Relaxed surfaces of Fe3Co4Ge2 (P-3m1)

Miller indices refer to the conventional cell with roughly a = 4.0 Å, c = 7.5 Å. A slab's termination, or an adsorbate's site, needn't be the most stable one. Unless it was free, the lattice is the bulk crystal's, which may come from another functional.

A (11-20) slab with O added as an adsorbate (20 Co, 15 Fe, 10 Ge and 1 O atoms, net moment 74.8 μB), relaxed in r2SCAN with the first 27 atoms held:
46
Lattice="6.9604 0 0 0 7.4648 0 0 0 22.1772" pbc="T T F"
Ge 4.644 1.659 5.664
Ge 2.316 5.805 5.664
Fe 0 0 5.847
Co 2.343 0.806 5.891
Co 6.93 2.518 5.909
Fe 2.298 3.233 5.859
Fe 4.663 4.231 5.859
Co 0.03 4.947 5.909
Co 4.617 6.659 5.891
Fe 3.48 0 7.831
Co 5.793 0.814 7.834
Ge 1.161 1.646 7.82
Co 3.481 2.487 7.818
Fe 5.783 3.264 7.846
Fe 1.178 4.201 7.846
Co 3.48 4.978 7.818
Ge 5.799 5.819 7.82
Co 1.167 6.651 7.834
Fe 0 0 9.839
Co 2.31 0.807 9.839
Ge 4.633 1.665 9.839
Co 0.013 2.495 9.839
Fe 2.336 3.248 9.839
Fe 4.625 4.217 9.839
Co 6.948 4.97 9.839
Ge 2.327 5.799 9.839
Co 4.65 6.658 9.839
Ge 1.157 1.646 11.811
Fe 5.765 3.274 11.842
Ge 5.812 5.833 11.839
Fe 3.495 7.449 11.842
Co 5.821 0.83 11.862
Co 3.449 2.469 11.877
Fe 1.174 4.191 11.873
Co 3.478 4.959 11.852
Co 1.18 6.664 11.87
Co 2.427 0.691 13.808
Co 6.787 2.657 13.849
Fe 4.619 4.215 13.811
Co 0.014 5.062 13.775
Co 4.672 6.662 13.761
Fe 2.249 3.174 13.907
Fe 6.958 0.072 13.956
Ge 4.616 1.64 13.976
Ge 2.372 5.728 13.983
O 1.109 1.629 14.798

A (11-20) slab with O added as an adsorbate (20 Co, 15 Fe, 10 Ge and 1 O atoms, net moment 74.2 μB), relaxed in r2SCAN with the first 27 atoms held:
46
Lattice="6.9604 0 0 0 7.4648 0 0 0 22.1772" pbc="T T F"
Ge 4.644 1.659 5.664
Ge 2.316 5.805 5.664
Fe 0 0 5.847
Co 2.343 0.806 5.891
Co 6.93 2.518 5.909
Fe 2.298 3.233 5.859
Fe 4.663 4.231 5.859
Co 0.03 4.947 5.909
Co 4.617 6.659 5.891
Fe 3.48 0 7.831
Co 5.793 0.814 7.834
Ge 1.161 1.646 7.82
Co 3.481 2.487 7.818
Fe 5.783 3.264 7.846
Fe 1.178 4.201 7.846
Co 3.48 4.978 7.818
Ge 5.799 5.819 7.82
Co 1.167 6.651 7.834
Fe 0 0 9.839
Co 2.31 0.807 9.839
Ge 4.633 1.665 9.839
Co 0.013 2.495 9.839
Fe 2.336 3.248 9.839
Fe 4.625 4.217 9.839
Co 6.948 4.97 9.839
Ge 2.327 5.799 9.839
Co 4.65 6.658 9.839
Fe 3.486 0.008 11.834
Co 5.8 0.807 11.844
Ge 1.157 1.645 11.85
Fe 1.183 4.19 11.837
Co 3.48 4.977 11.849
Co 1.171 6.64 11.839
Co 3.472 2.492 11.862
Fe 5.782 3.249 11.853
Ge 5.813 5.801 11.863
Co 2.342 0.819 13.763
Co 6.903 2.398 13.798
Fe 4.607 4.224 13.805
Co 0.033 4.93 13.843
Co 4.654 6.66 13.776
Fe 0.022 7.42 13.822
Fe 2.269 3.26 13.914
Ge 2.375 5.891 13.947
Ge 4.624 1.645 13.969
O 0.734 3.601 14.972

A (11-20) slab (20 Co, 15 Fe and 10 Ge atoms, net moment 74.3 μB), relaxed in r2SCAN with the first 27 atoms held:
45
Lattice="6.9604 0 0 0 7.4648 0 0 0 22.1772" pbc="T T F"
Ge 4.644 1.659 5.664
Ge 2.316 5.805 5.664
Fe 0 0 5.847
Co 2.343 0.806 5.891
Co 6.93 2.518 5.909
Fe 2.298 3.233 5.859
Fe 4.663 4.231 5.859
Co 0.03 4.947 5.909
Co 4.617 6.659 5.891
Fe 3.48 0 7.831
Co 5.793 0.814 7.834
Ge 1.161 1.646 7.82
Co 3.481 2.487 7.818
Fe 5.783 3.264 7.846
Fe 1.178 4.201 7.846
Co 3.48 4.978 7.818
Ge 5.799 5.819 7.82
Co 1.167 6.651 7.834
Fe 0 0 9.839
Co 2.31 0.807 9.839
Ge 4.633 1.665 9.839
Co 0.013 2.495 9.839
Fe 2.336 3.248 9.839
Fe 4.625 4.217 9.839
Co 6.948 4.97 9.839
Ge 2.327 5.799 9.839
Co 4.65 6.658 9.839
Fe 3.48 0 11.847
Co 5.792 0.814 11.843
Fe 5.782 3.264 11.831
Fe 1.179 4.201 11.832
Co 1.168 6.651 11.843
Ge 1.16 1.647 11.858
Co 3.48 2.486 11.858
Co 3.481 4.978 11.858
Ge 5.801 5.818 11.858
Co 2.344 0.805 13.786
Co 6.93 2.516 13.769
Fe 2.3 3.232 13.819
Fe 4.662 4.231 13.819
Co 0.032 4.946 13.769
Co 4.617 6.659 13.785
Fe -0.001 7.463 13.829
Ge 4.645 1.659 14.009
Ge 2.316 5.804 14.007
